Relaxed structures from a DFT study of EtOH adsorbed on fluorinated anatase TiO2(101), with 5.2 terminal F and 5.2 bridging F per nm²

They can include metastable forms and reference structures, such as a clean host or a free molecule. Learned potentials proposed many of the starting structures, and made any amorphous part.

A slab (C2F24H6O85Ti48), relaxed in r2SCAN+rVV10 with the first 42 atoms held:
165
Lattice="11.3252 0 0 0 10.2475 0 0 0 36" pbc="T T F"
F 3.767 3.546 5.002
F 7.538 3.544 5.002
F 11.314 3.545 5
F 1.879 8.669 5.002
F 5.65 8.667 5.001
F 9.429 8.669 5.001
F 3.764 1.224 6.089
F 7.542 1.224 6.09
F 11.317 1.224 6.089
F 1.877 6.347 6.089
F 5.652 6.347 6.089
F 9.429 6.348 6.089
Ti 3.766 3.128 6.697
Ti 7.542 3.128 6.697
Ti 11.317 3.127 6.695
Ti 1.878 8.25 6.697
Ti 5.652 8.25 6.696
Ti 9.428 8.251 6.696
O 1.878 3.411 6.979
O 5.653 3.412 6.982
O 9.428 3.411 6.98
O 3.765 8.535 6.982
O 7.541 8.535 6.98
O 11.316 8.536 6.98
O 3.765 4.921 7.495
O 7.541 4.921 7.494
O 11.316 4.92 7.494
O 1.878 10.044 7.495
O 5.653 10.044 7.493
O 9.428 10.045 7.494
Ti 3.766 0.142 7.724
Ti 7.541 0.141 7.724
Ti 11.317 0.142 7.724
Ti 1.879 5.265 7.725
Ti 5.654 5.265 7.725
Ti 9.43 5.266 7.725
O 3.767 1.957 8.402
O 7.542 1.957 8.403
O 11.316 1.958 8.403
O 1.879 7.081 8.402
O 5.655 7.081 8.403
O 9.43 7.081 8.403
O 1.876 4.924 9.569
O 5.65 4.925 9.568
O 9.427 4.925 9.566
O 3.768 10.049 9.567
O 7.543 10.049 9.568
O 11.318 10.048 9.567
Ti 3.764 1.675 10.264
Ti 7.538 1.675 10.264
Ti 11.314 1.677 10.265
Ti 1.882 6.802 10.266
Ti 5.658 6.798 10.261
Ti 9.43 6.802 10.265
O 1.877 2.021 10.468
O 5.65 2.019 10.468
O 9.427 2.019 10.468
O 3.77 7.142 10.467
O 7.544 7.144 10.469
O 11.319 7.144 10.469
O 3.763 3.508 11.029
O 7.538 3.509 11.022
O 11.314 3.509 11.025
O 1.881 8.632 11.023
O 5.657 8.632 11.026
O 9.432 8.633 11.027
Ti 5.651 3.848 11.232
Ti 1.877 3.857 11.217
Ti 9.425 3.854 11.218
Ti 3.772 8.976 11.222
Ti 7.543 8.982 11.227
Ti 11.319 8.979 11.219
O 3.761 0.586 11.906
O 7.53 0.593 11.908
O 11.312 0.589 11.906
O 1.889 5.713 11.908
O 5.664 5.712 11.907
O 9.437 5.713 11.903
O 1.867 3.557 13.097
O 5.649 3.555 13.101
O 9.414 3.554 13.089
O 0.002 8.68 13.096
O 3.771 8.675 13.092
O 7.55 8.686 13.097
Ti 3.76 0.28 13.773
Ti 7.53 0.294 13.779
Ti 11.307 0.29 13.774
Ti 1.889 5.416 13.778
Ti 5.668 5.41 13.765
Ti 9.434 5.419 13.772
O 1.871 0.632 13.977
O 5.644 0.637 13.982
O 9.42 0.648 13.966
O 0.004 5.768 13.972
O 3.777 5.758 13.975
O 7.551 5.759 13.982
O 3.754 2.122 14.523
O 11.315 2.122 14.541
O 1.888 7.245 14.549
O 5.665 7.248 14.531
O 9.437 7.248 14.54
O 7.529 2.122 14.571
Ti 1.874 2.465 14.73
Ti 9.421 2.468 14.739
Ti 0.001 7.588 14.742
Ti 5.634 2.448 14.785
Ti 3.782 7.58 14.755
Ti 7.549 7.594 14.76
O 1.914 4.342 15.435
O 5.669 4.349 15.432
O 9.477 4.353 15.409
O 3.755 9.463 15.426
O 7.524 9.481 15.426
O 11.283 9.477 15.429
O 1.893 2.181 16.611
O 5.566 2.202 16.638
O 9.437 2.213 16.608
O 0.002 7.327 16.614
O 3.802 7.301 16.612
O 7.54 7.338 16.61
Ti 5.708 4.023 17.241
Ti 9.459 4.057 17.245
Ti 1.916 4.05 17.273
Ti 3.783 9.164 17.261
Ti 7.474 9.217 17.272
Ti 11.27 9.163 17.26
O 7.589 4.46 17.398
O 0.017 4.391 17.492
O 1.846 9.513 17.483
O 5.622 9.514 17.523
O 9.398 9.519 17.516
O 3.814 4.328 17.575
O 3.755 0.72 18.038
O 7.502 0.794 17.993
O 1.92 5.875 18.011
O 5.677 5.88 18.049
O 11.284 0.769 18.054
O 9.467 5.903 18.054
Ti 1.788 1.038 18.234
Ti 9.327 1.061 18.309
Ti 0.023 6.17 18.315
Ti 3.816 6.156 18.323
Ti 7.576 6.197 18.294
Ti 5.533 1.093 18.567
F 6.148 2.934 18.871
F 1.812 2.957 18.893
F 9.392 2.982 18.893
F 3.728 8.064 18.909
F 7.536 8.088 18.902
F 11.31 8.076 18.911
F 5.987 0.148 19.985
F 1.957 0.68 19.994
F 9.36 0.672 20.018
F 0.071 5.746 20.015
F 3.792 5.748 20.036
F 7.555 5.73 19.99
O 4.291 2.018 20.074
H 3.52 1.457 20.282
H 5.432 3.409 21.038
C 4.785 2.583 21.324
H 3.038 3.802 21.619
H 5.378 1.816 21.829
C 3.614 3.047 22.153
H 2.957 2.214 22.413
H 3.983 3.486 23.081

A slab (C2F24H6O85Ti48), relaxed in r2SCAN+rVV10 with the first 42 atoms held:
165
Lattice="11.3252 0 0 0 10.2475 0 0 0 36" pbc="T T F"
F 3.767 3.546 5.002
F 7.538 3.544 5.002
F 11.314 3.545 5
F 1.879 8.669 5.002
F 5.65 8.667 5.001
F 9.429 8.669 5.001
F 3.764 1.224 6.089
F 7.542 1.224 6.09
F 11.317 1.224 6.089
F 1.877 6.347 6.089
F 5.652 6.347 6.089
F 9.429 6.348 6.089
Ti 3.766 3.128 6.697
Ti 7.542 3.128 6.697
Ti 11.317 3.127 6.695
Ti 1.878 8.25 6.697
Ti 5.652 8.25 6.696
Ti 9.428 8.251 6.696
O 1.878 3.411 6.979
O 5.653 3.412 6.982
O 9.428 3.411 6.98
O 3.765 8.535 6.982
O 7.541 8.535 6.98
O 11.316 8.536 6.98
O 3.765 4.921 7.495
O 7.541 4.921 7.494
O 11.316 4.92 7.494
O 1.878 10.044 7.495
O 5.653 10.044 7.493
O 9.428 10.045 7.494
Ti 3.766 0.142 7.724
Ti 7.541 0.141 7.724
Ti 11.317 0.142 7.724
Ti 1.879 5.265 7.725
Ti 5.654 5.265 7.725
Ti 9.43 5.266 7.725
O 3.767 1.957 8.402
O 7.542 1.957 8.403
O 11.316 1.958 8.403
O 1.879 7.081 8.402
O 5.655 7.081 8.403
O 9.43 7.081 8.403
O 1.882 4.925 9.568
O 5.655 4.924 9.569
O 9.431 4.925 9.566
O 3.765 10.049 9.567
O 7.538 10.048 9.568
O 11.314 10.05 9.568
Ti 3.768 1.675 10.264
Ti 7.544 1.677 10.265
Ti 11.319 1.676 10.264
Ti 1.875 6.797 10.261
Ti 5.651 6.802 10.266
Ti 9.428 6.802 10.265
O 1.883 2.019 10.468
O 5.656 2.021 10.468
O 9.431 2.019 10.468
O 3.763 7.142 10.467
O 7.539 7.144 10.469
O 11.314 7.144 10.469
O 3.77 3.508 11.03
O 7.543 3.509 11.025
O 11.32 3.509 11.022
O 1.876 8.633 11.025
O 5.651 8.632 11.023
O 9.426 8.634 11.027
Ti 1.882 3.849 11.233
Ti 5.656 3.857 11.217
Ti 9.433 3.854 11.218
Ti 3.761 8.976 11.222
Ti 7.539 8.979 11.219
Ti 11.316 8.982 11.227
O 0.003 0.593 11.907
O 3.772 0.587 11.906
O 7.546 0.589 11.906
O 1.869 5.712 11.908
O 5.644 5.713 11.909
O 9.421 5.713 11.903
O 1.884 3.554 13.102
O 5.665 3.557 13.097
O 9.444 3.554 13.089
O 3.761 8.675 13.093
O 7.531 8.68 13.096
O 11.309 8.687 13.096
Ti 0.003 0.294 13.779
Ti 3.773 0.281 13.772
Ti 7.551 0.291 13.774
Ti 1.865 5.409 13.767
Ti 5.644 5.416 13.778
Ti 9.424 5.42 13.772
O 1.889 0.638 13.983
O 5.662 0.633 13.977
O 9.438 0.649 13.966
O 3.755 5.758 13.976
O 7.529 5.768 13.973
O 11.307 5.759 13.982
O 3.779 2.122 14.525
O 7.543 2.123 14.54
O 1.869 7.248 14.531
O 5.644 7.245 14.549
O 9.421 7.248 14.54
O 0.004 2.122 14.573
Ti 5.659 2.465 14.73
Ti 9.438 2.468 14.739
Ti 7.531 7.589 14.742
Ti 1.899 2.448 14.788
Ti 3.75 7.58 14.754
Ti 11.309 7.593 14.76
O 1.863 4.348 15.435
O 5.618 4.342 15.435
O 9.382 4.354 15.409
O 0.01 9.481 15.425
O 3.779 9.463 15.426
O 7.575 9.478 15.429
O 1.968 2.201 16.641
O 5.644 2.181 16.611
O 9.417 2.215 16.607
O 3.731 7.302 16.613
O 7.531 7.327 16.614
O 11.318 7.338 16.609
Ti 1.825 4.022 17.246
Ti 9.4 4.059 17.245
Ti 5.617 4.052 17.273
Ti 0.058 9.219 17.27
Ti 3.752 9.163 17.26
Ti 7.589 9.163 17.26
O 11.27 4.458 17.401
O 7.515 4.389 17.495
O 1.912 9.515 17.523
O 5.688 9.513 17.484
O 9.46 9.519 17.515
O 3.719 4.33 17.575
O 3.779 0.72 18.038
O 0.031 0.798 17.98
O 5.614 5.877 18.01
O 9.39 5.904 18.048
O 7.575 0.768 18.057
O 1.856 5.881 18.053
Ti 5.746 1.04 18.232
Ti 9.533 1.063 18.305
Ti 3.717 6.157 18.326
Ti 7.51 6.171 18.316
Ti 11.282 6.198 18.294
Ti 2.002 1.087 18.565
F 1.394 2.936 18.876
F 5.708 2.958 18.893
F 9.467 2.983 18.892
F 3.804 8.065 18.91
F 7.548 8.076 18.911
F 11.322 8.091 18.9
F 1.514 0.142 19.976
F 5.575 0.691 19.996
F 9.512 0.676 20.016
F 3.747 5.749 20.037
F 7.469 5.749 20.016
F 11.293 5.737 19.991
O 3.22 1.991 20.09
H 4.031 1.484 20.285
H 1.591 2.474 21.246
C 2.674 2.503 21.344
H 2.992 3.545 21.417
H 2.821 0.635 22.401
C 3.155 1.668 22.502
H 4.245 1.686 22.575
H 2.752 2.07 23.433

A slab (C2F24H6O85Ti48), relaxed in r2SCAN+rVV10 with the first 42 atoms held:
165
Lattice="11.3252 0 0 0 10.2475 0 0 0 36" pbc="T T F"
F 3.767 3.546 5.002
F 7.538 3.544 5.002
F 11.314 3.545 5
F 1.879 8.669 5.002
F 5.65 8.667 5.001
F 9.429 8.669 5.001
F 3.764 1.224 6.089
F 7.542 1.224 6.09
F 11.317 1.224 6.089
F 1.877 6.347 6.089
F 5.652 6.347 6.089
F 9.429 6.348 6.089
Ti 3.766 3.128 6.697
Ti 7.542 3.128 6.697
Ti 11.317 3.127 6.695
Ti 1.878 8.25 6.697
Ti 5.652 8.25 6.696
Ti 9.428 8.251 6.696
O 1.878 3.411 6.979
O 5.653 3.412 6.982
O 9.428 3.411 6.98
O 3.765 8.535 6.982
O 7.541 8.535 6.98
O 11.316 8.536 6.98
O 3.765 4.921 7.495
O 7.541 4.921 7.494
O 11.316 4.92 7.494
O 1.878 10.044 7.495
O 5.653 10.044 7.493
O 9.428 10.045 7.494
Ti 3.766 0.142 7.724
Ti 7.541 0.141 7.724
Ti 11.317 0.142 7.724
Ti 1.879 5.265 7.725
Ti 5.654 5.265 7.725
Ti 9.43 5.266 7.725
O 3.767 1.957 8.402
O 7.542 1.957 8.403
O 11.316 1.958 8.403
O 1.879 7.081 8.402
O 5.655 7.081 8.403
O 9.43 7.081 8.403
O 1.88 4.925 9.567
O 5.657 4.925 9.569
O 9.431 4.924 9.569
O 3.763 10.05 9.568
O 7.539 10.049 9.566
O 11.314 10.048 9.567
Ti 3.769 1.676 10.264
Ti 7.543 1.675 10.264
Ti 11.318 1.677 10.265
Ti 1.878 6.802 10.265
Ti 5.65 6.797 10.261
Ti 9.426 6.801 10.267
O 1.881 2.019 10.467
O 5.657 2.02 10.468
O 9.431 2.021 10.469
O 3.764 7.144 10.469
O 7.538 7.141 10.468
O 11.314 7.143 10.469
O 3.769 3.509 11.023
O 7.545 3.508 11.031
O 11.318 3.509 11.026
O 1.876 8.633 11.027
O 5.651 8.632 11.024
O 9.427 8.632 11.023
Ti 5.656 3.849 11.233
Ti 1.883 3.854 11.219
Ti 9.431 3.857 11.219
Ti 3.765 8.982 11.226
Ti 7.536 8.976 11.22
Ti 11.314 8.98 11.219
O 3.778 0.593 11.907
O 7.545 0.586 11.905
O 11.321 0.589 11.905
O 1.871 5.713 11.904
O 5.643 5.712 11.907
O 9.421 5.712 11.91
O 1.892 3.553 13.091
O 5.657 3.555 13.102
O 9.441 3.556 13.1
O 3.759 8.686 13.095
O 7.536 8.675 13.09
O 11.306 8.681 13.097
Ti -0.001 0.292 13.774
Ti 3.776 0.294 13.778
Ti 7.549 0.281 13.771
Ti 1.873 5.418 13.773
Ti 5.64 5.412 13.765
Ti 9.419 5.414 13.779
O 5.663 0.636 13.985
O 9.437 0.636 13.974
O 1.886 0.651 13.963
O 3.756 5.758 13.983
O 7.531 5.758 13.974
O 11.304 5.767 13.976
O 7.553 2.122 14.525
O 11.317 2.122 14.548
O 1.871 7.248 14.539
O 5.643 7.249 14.529
O 9.42 7.245 14.548
O 3.778 2.122 14.572
Ti 1.887 2.468 14.742
Ti 9.433 2.464 14.737
Ti 11.306 7.59 14.743
Ti 5.673 2.447 14.785
Ti 3.758 7.594 14.758
Ti 7.527 7.58 14.751
O 9.392 4.341 15.438
O 1.832 4.351 15.412
O 5.642 4.351 15.434
O 0.023 9.48 15.429
O 3.771 9.481 15.423
O 7.564 9.463 15.42
O 1.874 2.212 16.612
O 5.74 2.204 16.639
O 9.411 2.181 16.617
O 3.768 7.338 16.609
O 7.507 7.302 16.61
O 11.307 7.33 16.614
Ti 5.601 4.022 17.24
Ti 1.85 4.057 17.248
Ti 9.392 4.048 17.277
Ti 0.033 9.169 17.262
Ti 3.833 9.217 17.269
Ti 7.522 9.168 17.256
O 3.721 4.458 17.401
O 11.292 4.39 17.495
O 1.907 9.526 17.516
O 5.683 9.52 17.487
O 9.46 9.518 17.486
O 7.494 4.326 17.583
O 7.547 0.718 18.044
O 3.809 0.791 18.01
O 9.39 5.878 18.005
O 0.019 0.772 18.065
O 1.842 5.903 18.051
O 5.632 5.879 18.053
Ti 9.512 1.04 18.251
Ti 1.977 1.061 18.313
Ti 3.734 6.197 18.293
Ti 7.495 6.163 18.317
Ti 11.286 6.173 18.313
Ti 5.77 1.092 18.57
F 5.155 2.926 18.877
F 1.917 2.984 18.896
F 9.498 2.958 18.901
F 3.775 8.091 18.899
F 7.568 8.075 18.902
F 11.323 8.079 18.91
F 5.371 0.075 19.952
F 1.952 0.679 20.026
F 9.346 0.675 20.007
F 3.753 5.733 19.991
F 7.533 5.776 20.034
F 11.24 5.752 20.013
O 7.012 2.027 20.085
H 7.743 1.442 20.349
H 6.188 3.755 20.802
C 6.623 2.854 21.225
H 4.718 1.934 21.671
H 7.557 3.13 21.718
C 5.669 2.15 22.157
H 6.088 1.214 22.529
H 5.471 2.801 23.01

A slab (C2F24H6O85Ti48), relaxed in r2SCAN+rVV10 with the first 42 atoms held:
165
Lattice="11.3252 0 0 0 10.2475 0 0 0 36" pbc="T T F"
F 3.767 3.546 5.002
F 7.538 3.544 5.002
F 11.314 3.545 5
F 1.879 8.669 5.002
F 5.65 8.667 5.001
F 9.429 8.669 5.001
F 3.764 1.224 6.089
F 7.542 1.224 6.09
F 11.317 1.224 6.089
F 1.877 6.347 6.089
F 5.652 6.347 6.089
F 9.429 6.348 6.089
Ti 3.766 3.128 6.697
Ti 7.542 3.128 6.697
Ti 11.317 3.127 6.695
Ti 1.878 8.25 6.697
Ti 5.652 8.25 6.696
Ti 9.428 8.251 6.696
O 1.878 3.411 6.979
O 5.653 3.412 6.982
O 9.428 3.411 6.98
O 3.765 8.535 6.982
O 7.541 8.535 6.98
O 11.316 8.536 6.98
O 3.765 4.921 7.495
O 7.541 4.921 7.494
O 11.316 4.92 7.494
O 1.878 10.044 7.495
O 5.653 10.044 7.493
O 9.428 10.045 7.494
Ti 3.766 0.142 7.724
Ti 7.541 0.141 7.724
Ti 11.317 0.142 7.724
Ti 1.879 5.265 7.725
Ti 5.654 5.265 7.725
Ti 9.43 5.266 7.725
O 3.767 1.957 8.402
O 7.542 1.957 8.403
O 11.316 1.958 8.403
O 1.879 7.081 8.402
O 5.655 7.081 8.403
O 9.43 7.081 8.403
O 1.878 4.924 9.568
O 5.653 4.925 9.568
O 9.429 4.925 9.568
O 3.767 10.049 9.568
O 7.54 10.048 9.568
O 11.316 10.049 9.567
Ti 3.767 1.676 10.265
Ti 7.541 1.676 10.264
Ti 11.316 1.677 10.264
Ti 1.879 6.8 10.265
Ti 5.654 6.8 10.265
Ti 9.429 6.8 10.265
O 1.879 2.02 10.467
O 5.654 2.02 10.468
O 9.429 2.02 10.468
O 3.767 7.143 10.468
O 7.541 7.143 10.468
O 11.317 7.143 10.468
O 3.766 3.509 11.026
O 7.541 3.509 11.026
O 11.317 3.509 11.027
O 1.879 8.632 11.025
O 5.654 8.632 11.026
O 9.429 8.632 11.025
Ti 1.879 3.855 11.22
Ti 5.654 3.855 11.222
Ti 9.429 3.855 11.221
Ti 3.767 8.979 11.22
Ti 7.541 8.979 11.221
Ti 11.316 8.979 11.22
O 3.766 0.589 11.907
O 7.542 0.589 11.907
O 11.317 0.59 11.906
O 1.88 5.712 11.907
O 5.654 5.712 11.908
O 9.428 5.712 11.907
O 1.879 3.554 13.096
O 5.654 3.555 13.097
O 9.429 3.555 13.096
O 3.767 8.679 13.095
O 7.541 8.679 13.096
O 11.317 8.68 13.093
Ti 3.767 0.287 13.774
Ti 7.542 0.287 13.774
Ti 11.316 0.287 13.773
Ti 1.879 5.41 13.775
Ti 5.654 5.41 13.775
Ti 9.428 5.41 13.775
O 1.879 0.637 13.976
O 5.654 0.635 13.976
O 9.429 0.636 13.976
O 3.767 5.758 13.978
O 7.541 5.758 13.978
O 11.317 5.757 13.976
O 3.767 2.122 14.541
O 7.541 2.122 14.54
O 11.317 2.122 14.541
O 1.88 7.245 14.536
O 5.654 7.246 14.54
O 9.429 7.246 14.537
Ti 1.879 2.461 14.745
Ti 9.429 2.46 14.749
Ti 3.767 7.583 14.747
Ti 7.542 7.584 14.748
Ti 11.316 7.582 14.746
Ti 5.654 2.459 14.75
O 1.88 4.347 15.431
O 5.654 4.346 15.432
O 9.429 4.347 15.431
O 3.766 9.471 15.43
O 7.542 9.472 15.431
O 11.318 9.47 15.427
O 1.88 2.191 16.612
O 5.655 2.19 16.613
O 9.427 2.191 16.611
O 3.764 7.315 16.611
O 7.543 7.316 16.61
O 11.317 7.312 16.604
Ti 1.877 4.039 17.264
Ti 5.656 4.033 17.263
Ti 9.429 4.034 17.262
Ti 3.769 9.157 17.26
Ti 7.542 9.155 17.261
Ti 11.314 9.155 17.256
O 3.767 4.368 17.515
O 7.542 4.366 17.515
O 11.316 4.368 17.512
O 1.88 9.486 17.516
O 5.656 9.496 17.507
O 9.428 9.49 17.509
O 3.764 0.755 18.036
O 7.544 0.754 18.047
O 11.318 0.755 18.016
O 1.879 5.881 18.034
O 5.655 5.88 18.032
O 9.429 5.88 18.033
Ti 1.878 1.039 18.306
Ti 5.656 1.035 18.33
Ti 9.43 1.035 18.327
Ti 3.77 6.159 18.326
Ti 7.543 6.159 18.332
Ti 11.314 6.161 18.333
F 1.88 2.94 18.907
F 5.654 2.938 18.911
F 9.431 2.939 18.909
F 3.79 8.066 18.907
F 7.536 8.061 18.909
F 11.304 8.061 18.9
F 1.847 0.62 20.017
F 5.643 0.608 20.023
F 9.472 0.614 20.021
F 3.766 5.743 20.023
F 7.538 5.73 20.023
F 11.316 5.719 20.02
H 1.87 7.803 20.659
H 0.593 9.69 21.362
C 1.736 8.149 21.696
O 0.505 8.849 21.821
H 2.58 8.813 21.922
H 0.861 6.327 22.415
H 2.627 6.385 22.534
C 1.712 6.97 22.637
H 1.627 7.311 23.669
